Relaxed structures from a DFT study of Ru on Rh's site at the 1/2⟨110⟩ 60° dislocation in Rh (Fm-3m)

They can include metastable forms and reference structures, such as a clean host or a free molecule. Learned potentials proposed many of the starting structures, and made any amorphous part.

The defect in the dipole's cell (Rh629Ru), relaxed in PBEsol with the first 429 atoms held:
630
Lattice="40.6923 0 -0.6684 1.2043 26.2167 0.6924 0 0 8.0214" pbc="T T T"
Rh 19.523 1.009 -0.283
Rh 21.156 3.115 -0.21
Rh 19.806 7.525 -0.113
Rh 23.121 18.385 0.141
Rh 27.5 18.365 0.097
Rh 2.021 7.829 0.24
Rh 25.531 20.588 0.215
Rh 30.449 20.615 0.274
Rh 27.092 22.721 0.34
Rh 22.22 22.829 0.285
Rh 23.88 24.935 0.37
Rh 31.973 22.773 0.484
Rh 35.343 20.712 0.672
Rh 36.815 22.917 0.705
Rh 2.701 1.299 0.774
Rh 40.088 20.876 0.786
Rh 41.566 23.092 0.764
Rh 7.524 1.367 0.937
Rh 4.237 3.482 0.891
Rh 40.325 14.306 0.942
Rh 38.699 18.637 0.91
Rh 17.13 1.117 1.041
Rh 12.33 1.321 1.006
Rh 9.119 3.534 1.036
Rh 37.264 16.377 1.008
Rh 21.91 0.917 1.071
Rh 18.78 3.206 1.115
Rh 13.991 3.427 1.091
Rh 5.761 5.64 1.101
Rh 34.191 18.426 1.138
Rh 20.435 5.313 1.179
Rh 15.682 5.508 1.171
Rh 10.679 5.668 1.161
Rh 17.535 7.624 1.223
Rh 13.092 7.872 1.235
Rh 8.712 7.89 1.279
Rh 19.139 9.757 1.275
Rh 14.644 9.988 1.295
Rh 10.167 10.113 1.344
Rh 20.701 11.896 1.32
Rh 16.198 12.118 1.341
Rh 4.257 7.856 1.431
Rh 5.706 10.07 1.444
Rh 7.198 12.293 1.428
Rh 11.697 12.292 1.371
Rh 22.263 14.033 1.359
Rh 17.765 14.255 1.383
Rh 13.247 14.443 1.402
Rh 8.709 14.504 1.432
Rh 23.808 16.174 1.398
Rh 19.325 16.389 1.43
Rh 14.805 16.59 1.442
Rh 29.72 18.397 1.384
Rh 2.382 25.305 1.436
Rh 2.685 12.212 1.54
Rh 4.172 14.444 1.496
Rh 1.112 16.556 1.548
Rh 5.676 16.668 1.478
Rh 10.244 16.691 1.451
Rh 25.307 18.332 1.461
Rh 20.916 18.511 1.486
Rh 16.405 18.732 1.489
Rh 2.59 18.792 1.498
Rh 7.199 18.879 1.478
Rh 11.812 18.861 1.483
Rh 22.987 20.644 1.546
Rh 18.137 20.854 1.539
Rh 4.077 21.012 1.474
Rh 13.427 21.012 1.526
Rh 8.749 21.069 1.501
Rh 5.6 23.218 1.488
Rh 7.151 25.407 1.544
Rh 1.209 9.975 1.613
Rh 28.017 20.592 1.568
Rh 24.642 22.739 1.644
Rh 19.818 22.943 1.608
Rh 15.054 23.141 1.586
Rh 10.326 23.24 1.551
Rh 11.919 25.398 1.622
Rh 32.883 20.661 1.745
Rh 29.538 22.744 1.726
Rh 26.279 24.889 1.735
Rh 21.478 25.03 1.687
Rh 16.687 25.248 1.658
Rh 34.413 22.821 1.972
Rh 0.304 1.219 2.051
Rh 1.797 3.434 2.077
Rh 37.731 20.793 2.1
Rh 39.194 23.009 2.075
Rh 40.692 25.222 2.07
Rh 5.11 1.342 2.204
Rh 40.986 18.722 2.196
Rh 9.931 1.367 2.315
Rh 6.673 3.512 2.323
Rh 3.327 5.594 2.303
Rh 41.111 12.137 2.288
Rh 39.531 16.474 2.272
Rh 36.434 18.532 2.334
Rh 19.523 1.009 2.391
Rh 14.732 1.227 2.363
Rh 16.392 3.313 2.441
Rh 11.568 3.517 2.406
Rh 21.156 3.115 2.464
Rh 18.073 5.403 2.511
Rh 13.223 5.612 2.504
Rh 8.193 5.663 2.482
Rh 19.806 7.525 2.561
Rh 15.296 7.746 2.563
Rh 10.905 7.923 2.589
Rh 16.886 9.868 2.619
Rh 31.955 18.4 2.62
Rh 6.492 7.859 2.666
Rh 7.936 10.096 2.723
Rh 12.404 10.082 2.652
Rh 18.446 12.002 2.666
Rh 13.949 12.223 2.691
Rh 9.446 12.31 2.731
Rh 20.013 14.139 2.709
Rh 15.511 14.36 2.73
Rh 4.946 12.263 2.812
Rh 6.442 14.485 2.795
Rh 10.978 14.492 2.751
Rh 21.568 16.268 2.755
Rh 17.072 16.499 2.775
Rh 3.393 16.621 2.843
Rh 7.96 16.694 2.798
Rh 12.528 16.655 2.783
Rh 23.121 18.385 2.815
Rh 27.5 18.365 2.771
Rh 18.676 18.633 2.826
Rh 4.893 18.845 2.82
Rh 14.114 18.809 2.823
Rh 9.506 18.885 2.816
Rh 1.739 20.95 2.801
Rh 6.413 21.054 2.822
Rh 3.238 23.165 2.794
Rh 4.764 25.371 2.82
Rh 2.021 7.829 2.913
Rh 3.464 10.04 2.855
Rh 1.901 14.385 2.884
Rh 25.531 20.588 2.889
Rh 30.449 20.615 2.948
Rh 20.527 20.749 2.879
Rh 15.775 20.943 2.871
Rh 11.086 21.055 2.852
Rh 17.43 23.051 2.935
Rh 7.963 23.243 2.859
Rh 12.687 23.206 2.908
Rh 9.538 25.418 2.928
Rh 27.092 22.721 3.014
Rh 22.22 22.829 2.959
Rh 23.88 24.935 3.044
Rh 19.08 25.14 3.009
Rh 14.3 25.339 2.979
Rh 31.973 22.773 3.157
Rh 35.343 20.712 3.346
Rh 2.701 1.299 3.447
Rh 36.815 22.917 3.379
Rh 41.566 23.092 3.438
Rh 40.088 20.876 3.459
Rh 7.524 1.367 3.611
Rh 4.237 3.482 3.565
Rh 40.325 14.306 3.616
Rh 38.699 18.637 3.584
Rh 21.91 0.917 3.744
Rh 17.13 1.117 3.714
Rh 12.33 1.321 3.679
Rh 9.119 3.534 3.71
Rh 37.264 16.377 3.682
Rh 18.78 3.206 3.788
Rh 13.991 3.427 3.765
Rh 15.682 5.508 3.845
Rh 5.761 5.64 3.775
Rh 10.679 5.668 3.835
Rh 34.191 18.426 3.811
Rh 20.435 5.313 3.852
Rh 17.535 7.624 3.897
Rh 13.092 7.872 3.909
Rh 19.139 9.757 3.949
Rh 8.712 7.89 3.953
Rh 14.644 9.988 3.969
Rh 10.167 10.113 4.018
Rh 20.7 11.896 3.994
Rh 16.198 12.118 4.015
Rh 11.697 12.292 4.044
Rh 22.263 14.033 4.033
Rh 4.257 7.856 4.105
Rh 5.706 10.07 4.117
Rh 7.198 12.293 4.102
Rh 17.765 14.255 4.057
Rh 13.247 14.443 4.076
Rh 8.709 14.504 4.106
Rh 23.808 16.174 4.072
Rh 19.325 16.389 4.104
Rh 14.805 16.59 4.116
Rh 10.244 16.691 4.125
Rh 25.307 18.332 4.135
Rh 29.72 18.397 4.058
Rh 4.077 21.012 4.148
Rh 2.382 25.305 4.11
Rh 2.685 12.212 4.213
Rh 4.172 14.444 4.17
Rh 1.112 16.556 4.222
Rh 5.676 16.668 4.152
Rh 20.916 18.511 4.16
Rh 16.405 18.732 4.162
Rh 2.59 18.792 4.172
Rh 7.199 18.879 4.152
Rh 11.812 18.861 4.156
Rh 22.987 20.644 4.22
Rh 28.017 20.592 4.242
Rh 18.137 20.854 4.213
Rh 13.427 21.012 4.2
Rh 8.749 21.069 4.175
Rh 5.6 23.218 4.161
Rh 10.326 23.24 4.225
Rh 7.151 25.407 4.217
Rh 1.209 9.975 4.286
Rh 24.642 22.739 4.318
Rh 19.818 22.943 4.282
Rh 15.054 23.141 4.26
Rh 16.687 25.248 4.332
Rh 11.919 25.398 4.295
Rh 32.883 20.661 4.419
Rh 29.538 22.744 4.4
Rh 26.279 24.889 4.408
Rh 21.478 25.03 4.36
Rh 34.413 22.821 4.646
Rh 0.304 1.219 4.725
Rh 39.194 23.009 4.749
Rh 40.692 25.222 4.744
Rh 1.797 3.434 4.751
Rh 37.731 20.793 4.774
Rh 5.11 1.342 4.877
Rh 39.531 16.474 4.946
Rh 40.986 18.722 4.87
Rh 14.732 1.227 5.036
Rh 9.931 1.367 4.989
Rh 6.672 3.512 4.996
Rh 3.327 5.594 4.977
Rh 41.111 12.137 4.962
Rh 36.434 18.532 5.008
Rh 19.523 1.009 5.065
Rh 21.156 3.115 5.138
Rh 16.392 3.313 5.115
Rh 11.568 3.517 5.079
Rh 18.073 5.403 5.184
Rh 13.223 5.612 5.177
Rh 8.193 5.663 5.156
Rh 19.806 7.525 5.234
Rh 15.296 7.746 5.237
Rh 6.492 7.859 5.34
Rh 10.905 7.923 5.263
Rh 16.886 9.868 5.293
Rh 12.404 10.082 5.325
Rh 18.446 12.002 5.34
Rh 31.955 18.4 5.294
Rh 7.936 10.096 5.397
Rh 13.949 12.223 5.365
Rh 9.446 12.31 5.404
Rh 20.013 14.139 5.382
Rh 15.511 14.36 5.403
Rh 10.978 14.492 5.425
Rh 21.568 16.268 5.429
Rh 17.072 16.499 5.448
Rh 27.5 18.365 5.445
Rh 3.464 10.04 5.529
Rh 4.946 12.263 5.486
Rh 6.442 14.485 5.469
Rh 3.393 16.621 5.517
Rh 7.96 16.694 5.472
Rh 12.528 16.655 5.456
Rh 23.121 18.385 5.488
Rh 18.676 18.633 5.5
Rh 4.893 18.845 5.494
Rh 14.114 18.809 5.497
Rh 9.506 18.885 5.49
Rh 1.739 20.95 5.475
Rh 15.775 20.943 5.544
Rh 6.413 21.054 5.496
Rh 11.086 21.055 5.526
Rh 3.238 23.165 5.468
Rh 7.963 23.243 5.533
Rh 4.764 25.371 5.494
Rh 2.021 7.829 5.587
Rh 1.901 14.385 5.557
Rh 25.531 20.588 5.563
Rh 30.449 20.615 5.622
Rh 20.527 20.749 5.552
Rh 22.22 22.829 5.633
Rh 17.43 23.051 5.608
Rh 12.687 23.206 5.582
Rh 9.538 25.418 5.602
Rh 27.091 22.721 5.688
Rh 23.88 24.935 5.718
Rh 19.08 25.14 5.682
Rh 14.3 25.339 5.653
Rh 31.973 22.773 5.831
Rh 35.343 20.712 6.02
Rh 2.701 1.299 6.121
Rh 40.088 20.876 6.133
Rh 36.815 22.917 6.052
Rh 41.566 23.092 6.112
Rh 4.237 3.482 6.239
Rh 7.524 1.367 6.284
Rh 40.325 14.306 6.29
Rh 38.699 18.637 6.258
Rh 21.91 0.917 6.418
Rh 17.13 1.117 6.388
Rh 12.33 1.321 6.353
Rh 13.991 3.427 6.438
Rh 9.119 3.534 6.383
Rh 5.761 5.64 6.449
Rh 37.264 16.377 6.356
Rh 18.78 3.206 6.462
Rh 20.435 5.313 6.526
Rh 15.682 5.508 6.518
Rh 10.679 5.668 6.509
Rh 34.191 18.426 6.485
Rh 17.535 7.624 6.571
Rh 8.712 7.89 6.627
Rh 13.092 7.872 6.583
Rh 19.139 9.757 6.622
Rh 14.644 9.988 6.643
Rh 10.167 10.113 6.691
Rh 20.701 11.896 6.667
Rh 16.198 12.118 6.689
Rh 11.697 12.292 6.718
Rh 22.263 14.033 6.706
Rh 17.765 14.255 6.731
Rh 23.808 16.174 6.746
Rh 29.72 18.397 6.731
Rh 4.257 7.856 6.778
Rh 5.706 10.071 6.791
Rh 7.198 12.293 6.775
Rh 4.172 14.444 6.843
Rh 13.247 14.443 6.75
Rh 8.709 14.504 6.78
Rh 19.325 16.389 6.778
Rh 14.805 16.59 6.79
Rh 5.676 16.668 6.826
Rh 10.244 16.691 6.799
Rh 25.307 18.332 6.808
Rh 20.916 18.511 6.834
Rh 16.405 18.732 6.836
Rh 2.59 18.792 6.846
Rh 7.199 18.879 6.826
Rh 11.812 18.861 6.83
Rh 4.077 21.012 6.821
Rh 8.749 21.069 6.848
Rh 5.6 23.218 6.835
Rh 2.382 25.305 6.784
Rh 2.685 12.212 6.887
Rh 1.112 16.556 6.895
Rh 22.987 20.644 6.893
Rh 28.017 20.592 6.915
Rh 18.137 20.854 6.886
Rh 13.427 21.012 6.874
Rh 15.054 23.141 6.934
Rh 10.326 23.24 6.898
Rh 7.151 25.407 6.891
Rh 1.209 9.975 6.96
Rh 24.642 22.739 6.991
Rh 19.818 22.943 6.956
Rh 21.478 25.03 7.035
Rh 16.687 25.248 7.006
Rh 11.919 25.398 6.969
Rh 32.883 20.661 7.092
Rh 29.538 22.743 7.074
Rh 26.279 24.889 7.082
Rh 34.413 22.821 7.319
Rh 0.304 1.219 7.398
Rh 1.797 3.434 7.424
Rh 37.731 20.793 7.447
Rh 39.194 23.009 7.422
Rh 40.692 25.222 7.417
Rh 40.986 18.722 7.544
Rh 5.11 1.342 7.551
Rh 41.111 12.137 7.635
Rh 39.531 16.474 7.62
Rh 14.732 1.227 7.71
Rh 9.931 1.367 7.662
Rh 6.672 3.512 7.67
Rh 3.327 5.594 7.651
Rh 36.434 18.532 7.681
Rh 16.392 3.313 7.788
Rh 11.568 3.517 7.753
Rh 8.193 5.663 7.829
Rh 18.073 5.403 7.858
Rh 13.223 5.612 7.851
Rh 15.296 7.746 7.911
Rh 10.905 7.924 7.936
Rh 6.492 7.859 8.014
Rh 16.886 9.868 7.967
Rh 12.404 10.082 7.999
Rh 18.446 12.002 8.014
Rh 13.949 12.223 8.038
Rh 31.955 18.4 7.967
Rh 7.936 10.096 8.07
Rh 9.446 12.31 8.078
Rh 20.013 14.139 8.057
Rh 15.511 14.36 8.078
Rh 6.442 14.485 8.143
Rh 10.978 14.492 8.1
Rh 21.568 16.268 8.102
Rh 17.072 16.499 8.123
Rh 7.96 16.694 8.146
Rh 12.528 16.655 8.131
Rh 1.739 20.95 8.149
Rh 3.238 23.165 8.142
Rh 3.464 10.04 8.202
Rh 4.946 12.263 8.16
Rh 1.901 14.385 8.232
Rh 3.393 16.621 8.191
Rh 18.676 18.633 8.174
Rh 4.893 18.845 8.168
Rh 14.114 18.809 8.171
Rh 9.506 18.885 8.164
Rh 20.527 20.749 8.227
Rh 15.775 20.943 8.219
Rh 6.413 21.054 8.171
Rh 11.086 21.055 8.2
Rh 7.963 23.243 8.207
Rh 4.764 25.371 8.168
Rh 17.43 23.051 8.283
Rh 12.687 23.206 8.256
Rh 14.3 25.339 8.327
Rh 9.538 25.418 8.276
Rh 19.08 25.14 8.357
Rh 39.64 9.878 -0.3
Rh 29.059 0.849 -0.168
Rh 24.29 0.858 -0.246
Rh 25.885 3.016 -0.175
Rh 22.784 5.244 -0.15
Rh 38.204 7.618 -0.202
Rh 35.097 9.697 -0.171
Rh 36.579 11.948 -0.234
Rh 33.526 14.042 -0.163
Rh 33.828 0.95 -0.06
Rh 30.61 3.039 -0.111
Rh 35.335 3.163 -0.057
Rh 27.464 5.188 -0.124
Rh 32.13 5.254 -0.092
Rh 36.814 5.379 -0.079
Rh 24.399 7.395 -0.106
Rh 29.022 7.377 -0.096
Rh 33.61 7.462 -0.115
Rh 25.967 9.564 -0.076
Rh 30.537 9.576 -0.097
Rh 21.406 9.667 -0.066
Rh 27.503 11.75 -0.057
Rh 32.038 11.807 -0.118
Rh 29.014 13.962 -0.051
Rh 38.6 1.124 0.006
Rh 40.088 3.338 0.003
Rh 22.964 11.813 -0.027
Rh 24.514 13.964 0.006
Rh 26.045 16.142 0.032
Rh 28.686 24.888 0.438
Rh 33.509 24.955 0.602
Rh 0.867 5.543 0.702
Rh 38.302 25.131 0.701
Rh 40.47 7.723 1.048
Rh 38.845 12.043 1.031
Rh 26.671 0.836 1.121
Rh 23.523 3.05 1.141
Rh 37.372 9.78 1.109
Rh 35.794 14.119 1.095
Rh 31.446 0.886 1.229
Rh 28.243 3.008 1.19
Rh 25.125 5.202 1.197
Rh 29.807 5.213 1.227
Rh 34.474 5.303 1.248
Rh 22.097 7.447 1.226
Rh 26.707 7.371 1.234
Ru 31.318 7.41 1.229
Rh 35.916 7.533 1.185
Rh 32.811 9.622 1.207
Rh 34.313 11.874 1.166
Rh 31.266 13.99 1.238
Rh 32.747 16.214 1.195
Rh 36.211 1.033 1.311
Rh 32.971 3.092 1.255
Rh 37.708 3.246 1.306
Rh 39.172 5.462 1.281
Rh 23.683 9.601 1.267
Rh 28.248 9.563 1.252
Rh 25.234 11.763 1.298
Rh 29.769 11.768 1.255
Rh 26.765 13.945 1.32
Rh 28.275 16.159 1.327
Rh 31.1 24.913 1.846
Rh 35.906 25.035 1.998
Rh 24.29 0.858 2.428
Rh 39.64 9.878 2.374
Rh 36.58 11.948 2.44
Rh 38.059 14.211 2.351
Rh 35.003 16.279 2.438
Rh 29.059 0.849 2.505
Rh 25.885 3.016 2.498
Rh 22.784 5.244 2.523
Rh 27.464 5.188 2.548
Rh 33.61 7.463 2.546
Rh 38.204 7.617 2.471
Rh 35.097 9.698 2.501
Rh 33.526 14.042 2.511
Rh 33.828 0.95 2.612
Rh 30.61 3.039 2.561
Rh 35.335 3.163 2.617
Rh 32.129 5.254 2.569
Rh 36.814 5.379 2.595
Rh 24.399 7.395 2.566
Rh 29.022 7.377 2.565
Rh 25.967 9.563 2.598
Rh 30.538 9.575 2.564
Rh 21.406 9.667 2.607
Rh 22.964 11.813 2.647
Rh 27.503 11.75 2.618
Rh 32.038 11.808 2.553
Rh 29.014 13.962 2.622
Rh 30.506 16.184 2.606
Rh 38.6 1.124 2.68
Rh 40.088 3.338 2.676
Rh 24.514 13.964 2.679
Rh 26.045 16.142 2.706
Rh 28.686 24.888 3.112
Rh 33.509 24.955 3.275
Rh 0.868 5.543 3.376
Rh 38.302 25.131 3.375
Rh 40.469 7.722 3.723
Rh 38.845 12.043 3.705
Rh 26.673 0.838 3.795
Rh 23.523 3.05 3.815
Rh 37.373 9.78 3.783
Rh 34.31 11.869 3.839
Rh 35.793 14.117 3.768
Rh 31.446 0.885 3.903
Rh 28.247 3.013 3.863
Rh 32.974 3.087 3.932
Rh 25.125 5.201 3.871
Rh 29.797 5.2 3.903
Rh 34.469 5.306 3.922
Rh 22.097 7.447 3.9
Rh 26.701 7.371 3.91
Rh 31.318 7.41 3.884
Rh 35.921 7.533 3.861
Rh 23.684 9.601 3.94
Rh 28.253 9.56 3.925
Rh 32.818 9.635 3.883
Rh 29.768 11.774 3.931
Rh 31.266 13.991 3.912
Rh 32.747 16.215 3.869
Rh 36.211 1.033 3.985
Rh 37.708 3.246 3.979
Rh 39.172 5.461 3.954
Rh 25.234 11.763 3.972
Rh 26.765 13.945 3.993
Rh 28.276 16.159 4.001
Rh 31.099 24.913 4.519
Rh 35.905 25.036 4.673
Rh 39.64 9.878 5.048
Rh 38.058 14.211 5.025
Rh 24.291 0.858 5.101
Rh 38.207 7.617 5.145
Rh 36.579 11.948 5.114
Rh 35.003 16.279 5.112
Rh 29.059 0.848 5.179
Rh 25.885 3.016 5.172
Rh 30.612 3.038 5.236
Rh 22.783 5.243 5.197
Rh 27.462 5.188 5.222
Rh 32.132 5.246 5.249
Rh 24.395 7.395 5.241
Rh 29.015 7.377 5.245
Rh 33.617 7.463 5.226
Rh 30.535 9.584 5.245
Rh 35.098 9.697 5.176
Rh 32.038 11.81 5.228
Rh 33.526 14.042 5.185
Rh 33.83 0.947 5.287
Rh 35.336 3.163 5.291
Rh 40.088 3.338 5.35
Rh 36.815 5.379 5.269
Rh 25.967 9.564 5.272
Rh 21.406 9.667 5.281
Rh 22.964 11.813 5.321
Rh 27.502 11.75 5.291
Rh 29.013 13.966 5.297
Rh 30.507 16.185 5.28
Rh 38.6 1.124 5.354
Rh 24.514 13.964 5.353
Rh 26.045 16.142 5.38
Rh 28.686 24.888 5.786
Rh 33.508 24.955 5.949
Rh 38.303 25.13 6.048
Rh 0.868 5.543 6.05
Rh 40.469 7.723 6.396
Rh 38.845 12.043 6.378
Rh 35.792 14.117 6.443
Rh 26.673 0.838 6.469
Rh 23.523 3.05 6.489
Rh 28.247 3.013 6.539
Rh 25.124 5.201 6.545
Rh 35.921 7.533 6.53
Rh 37.373 9.78 6.457
Rh 34.31 11.869 6.515
Rh 32.747 16.215 6.543
Rh 31.446 0.885 6.576
Rh 32.974 3.087 6.6
Rh 29.797 5.2 6.572
Rh 34.469 5.306 6.596
Rh 39.173 5.462 6.629
Rh 22.097 7.447 6.574
Rh 26.701 7.371 6.579
Rh 31.317 7.409 6.596
Rh 23.684 9.601 6.615
Rh 28.252 9.56 6.599
Rh 32.818 9.635 6.552
Rh 25.234 11.763 6.646
Rh 29.768 11.774 6.6
Rh 31.266 13.991 6.586
Rh 36.211 1.033 6.659
Rh 37.709 3.246 6.653
Rh 26.765 13.945 6.667
Rh 28.275 16.159 6.675
Rh 31.099 24.913 7.193
Rh 35.905 25.036 7.346
Rh 38.059 14.211 7.699
Rh 35.003 16.28 7.785
Rh 30.506 16.184 7.955

The defect in the perfect supercell (Rh242Ru), relaxed in PBEsol with the first 39 atoms held:
243
Lattice="20.8401 0 1.3369 11.5778 19.6482 1.3369 0 0 8.0214" pbc="T T T"
Rh 6.947 6.549 1.337
Rh 8.49 8.733 1.337
Rh 7.719 4.366 2.674
Rh 9.262 6.549 2.674
Rh 6.175 8.733 2.674
Rh 10.806 8.733 2.674
Rh 24.699 8.733 2.674
Rh 16.981 10.916 2.674
Rh 21.612 10.916 2.674
Rh 18.525 13.099 2.674
Rh 20.068 15.282 2.674
Rh 6.947 6.549 4.011
Rh 8.49 8.733 4.011
Rh 19.296 10.916 4.011
Rh 20.84 13.099 4.011
Rh 7.719 4.366 5.348
Rh 9.262 6.549 5.348
Rh 6.175 8.733 5.348
Rh 10.806 8.733 5.348
Rh 24.699 8.733 5.348
Rh 16.981 10.916 5.348
Rh 21.612 10.916 5.348
Rh 18.525 13.099 5.348
Rh 20.068 15.282 5.348
Rh 6.947 6.549 6.685
Rh 8.49 8.733 6.685
Rh 19.296 10.916 6.685
Rh 20.84 13.099 6.685
Rh 7.719 4.366 8.021
Rh 9.262 6.549 8.021
Rh 6.175 8.733 8.021
Rh 10.806 8.733 8.021
Rh 24.699 8.733 8.021
Rh 16.981 10.916 8.021
Rh 21.612 10.916 8.021
Rh 18.525 13.099 8.021
Rh 20.068 15.282 8.021
Rh 19.296 10.916 9.358
Rh 20.84 13.099 9.358
Rh 2.319 0.001 1.34
Rh 6.947 0 1.337
Rh 11.578 0 1.337
Rh 16.22 0.001 1.331
Rh 3.859 2.183 1.337
Rh 8.491 2.183 1.337
Rh 13.123 2.183 1.337
Rh 17.756 2.173 1.331
Rh 5.403 4.367 1.337
Rh 10.034 4.366 1.337
Rh 14.667 4.366 1.337
Rh 11.578 6.55 1.337
Rh 16.209 6.55 1.337
Rh 13.122 8.733 1.337
Rh 10.034 10.916 1.337
Rh 14.665 10.916 1.337
Rh 11.578 13.1 1.337
Rh 13.12 15.284 1.337
Rh 4.635 0.001 2.674
Rh 9.263 0 2.674
Rh 13.889 0.001 2.677
Rh 18.525 0.002 2.654
Rh 1.544 2.183 2.674
Rh 6.176 2.184 2.674
Rh 10.806 2.184 2.674
Rh 15.439 2.183 2.674
Rh 20.069 2.185 2.677
Rh 3.088 4.367 2.674
Rh 12.35 4.367 2.674
Rh 16.979 4.371 2.677
Rh 21.612 4.366 2.673
Rh 4.631 6.55 2.674
Rh 13.893 6.55 2.674
Rh 18.524 6.549 2.674
Rh 23.156 6.55 2.674
Rh 15.437 8.733 2.674
Rh 20.068 8.733 2.674
Rh 7.719 10.916 2.674
Rh 12.349 10.917 2.674
Rh 26.243 10.916 2.674
Rh 9.262 13.1 2.674
Rh 13.894 13.1 2.673
Rh 23.155 13.099 2.674
Rh 27.787 13.1 2.674
Rh 10.808 15.279 2.676
Rh 15.437 15.283 2.674
Rh 24.7 15.283 2.674
Rh 29.331 15.285 2.673
Rh 12.348 17.467 2.674
Rh 16.981 17.465 2.674
Rh 21.612 17.465 2.674
Rh 26.245 17.467 2.674
Rh 30.871 17.477 2.668
Rh 2.32 0.001 4.008
Rh 6.947 0.001 4.011
Rh 11.575 0.001 4.011
Rh 16.212 0.001 4.011
Rh 20.838 0.002 4.011
Rh 3.859 2.184 4.011
Rh 8.491 2.183 4.011
Rh 13.123 2.184 4.011
Rh 17.753 2.181 4.011
Rh 5.403 4.367 4.011
Rh 10.034 4.367 4.011
Rh 14.665 4.366 4.011
Rh 19.295 4.366 4.011
Rh 11.578 6.55 4.011
Rh 16.208 6.553 4.011
Rh 20.84 6.55 4.011
Rh 13.121 8.734 4.011
Rh 17.753 8.734 4.011
Rh 22.384 8.733 4.011
Rh 10.033 10.915 4.011
Rh 14.666 10.916 4.011
Rh 23.927 10.916 4.011
Rh 11.579 13.097 4.011
Rh 16.209 13.099 4.011
Rh 25.472 13.1 4.011
Rh 13.122 15.283 4.011
Rh 17.753 15.282 4.011
Rh 22.384 15.282 4.011
Rh 27.016 15.284 4.01
Rh 14.665 17.466 4.011
Rh 19.297 17.465 4.011
Rh 23.928 17.466 4.011
Rh 28.558 17.465 4.014
Rh 4.631 0.001 5.348
Rh 9.263 0 5.348
Rh 13.89 0.001 5.345
Rh 1.542 2.183 5.348
Rh 6.175 2.184 5.348
Rh 10.806 2.184 5.348
Rh 15.44 2.183 5.348
Rh 20.069 2.185 5.345
Rh 3.087 4.367 5.348
Rh 12.35 4.367 5.348
Rh 16.98 4.371 5.345
Rh 21.612 4.366 5.348
Rh 4.632 6.55 5.348
Rh 13.893 6.55 5.348
Rh 18.525 6.55 5.348
Rh 23.156 6.55 5.348
Rh 15.437 8.732 5.348
Rh 20.068 8.733 5.348
Rh 7.719 10.916 5.348
Rh 12.349 10.917 5.347
Rh 26.243 10.916 5.348
Rh 9.263 13.1 5.348
Rh 13.894 13.1 5.348
Rh 23.156 13.099 5.348
Rh 27.787 13.1 5.348
Rh 10.808 15.279 5.344
Rh 15.437 15.282 5.348
Rh 24.7 15.283 5.348
Rh 29.332 15.284 5.348
Rh 12.348 17.468 5.347
Rh 16.981 17.465 5.348
Rh 21.612 17.465 5.348
Rh 26.244 17.467 5.348
Rh 30.874 17.469 5.347
Rh 18.524 0.001 5.367
Rh 2.314 0.001 6.684
Rh 6.947 0 6.685
Rh 11.579 0 6.685
Rh 16.22 0.001 6.691
Rh 20.829 0.001 6.691
Rh 3.858 2.183 6.684
Rh 8.491 2.183 6.685
Rh 13.123 2.183 6.684
Rh 17.757 2.174 6.691
Rh 5.403 4.367 6.685
Rh 10.034 4.366 6.685
Rh 14.667 4.366 6.684
Rh 19.296 4.365 6.686
Rh 11.578 6.55 6.685
Rh 16.209 6.55 6.685
Rh 20.84 6.55 6.685
Rh 13.122 8.733 6.685
Rh 17.753 8.733 6.685
Rh 22.384 8.733 6.684
Rh 10.034 10.916 6.685
Rh 14.665 10.916 6.685
Rh 23.928 10.916 6.685
Rh 11.578 13.1 6.685
Rh 16.209 13.099 6.685
Rh 25.472 13.1 6.685
Rh 13.12 15.284 6.684
Rh 17.753 15.282 6.685
Rh 22.384 15.282 6.685
Rh 27.016 15.284 6.685
Rh 14.665 17.467 6.684
Rh 19.296 17.466 6.685
Rh 23.928 17.466 6.685
Rh 28.558 17.465 6.682
Rh 4.631 0.001 8.021
Rh 9.263 0 8.022
Rh 13.896 0.001 8.022
Ru 18.525 0.001 8.022
Rh 1.542 2.183 8.021
Rh 6.175 2.183 8.021
Rh 10.806 2.183 8.021
Rh 15.435 2.186 8.022
Rh 20.06 2.173 8.021
Rh 3.087 4.367 8.021
Rh 12.35 4.366 8.022
Rh 16.982 4.365 8.022
Rh 21.615 4.371 8.021
Rh 13.893 6.549 8.022
Rh 18.524 6.549 8.021
Rh 4.632 6.55 8.022
Rh 23.157 6.552 8.021
Rh 15.437 8.733 8.022
Rh 20.069 8.733 8.022
Rh 7.719 10.916 8.021
Rh 12.35 10.916 8.021
Rh 26.243 10.916 8.021
Rh 9.263 13.101 8.021
Rh 13.893 13.1 8.021
Rh 23.155 13.099 8.021
Rh 27.788 13.1 8.021
Rh 10.805 15.285 8.021
Rh 15.437 15.283 8.021
Rh 24.7 15.283 8.022
Rh 29.331 15.285 8.022
Rh 12.352 17.465 8.021
Rh 16.981 17.466 8.022
Rh 21.612 17.465 8.022
Rh 26.245 17.467 8.023
Rh 30.871 17.477 8.027
Rh 20.83 0.001 9.352
Rh 19.296 4.365 9.358
Rh 20.84 6.549 9.358
Rh 17.753 8.733 9.358
Rh 22.384 8.733 9.359
Rh 23.928 10.917 9.358
Rh 16.209 13.099 9.358
Rh 25.471 13.098 9.358
Rh 17.753 15.282 9.358
Rh 22.384 15.282 9.358
Rh 27.012 15.279 9.359
Rh 14.664 17.467 9.359
Rh 19.297 17.465 9.358
Rh 23.929 17.466 9.359
Rh 28.567 17.478 9.358
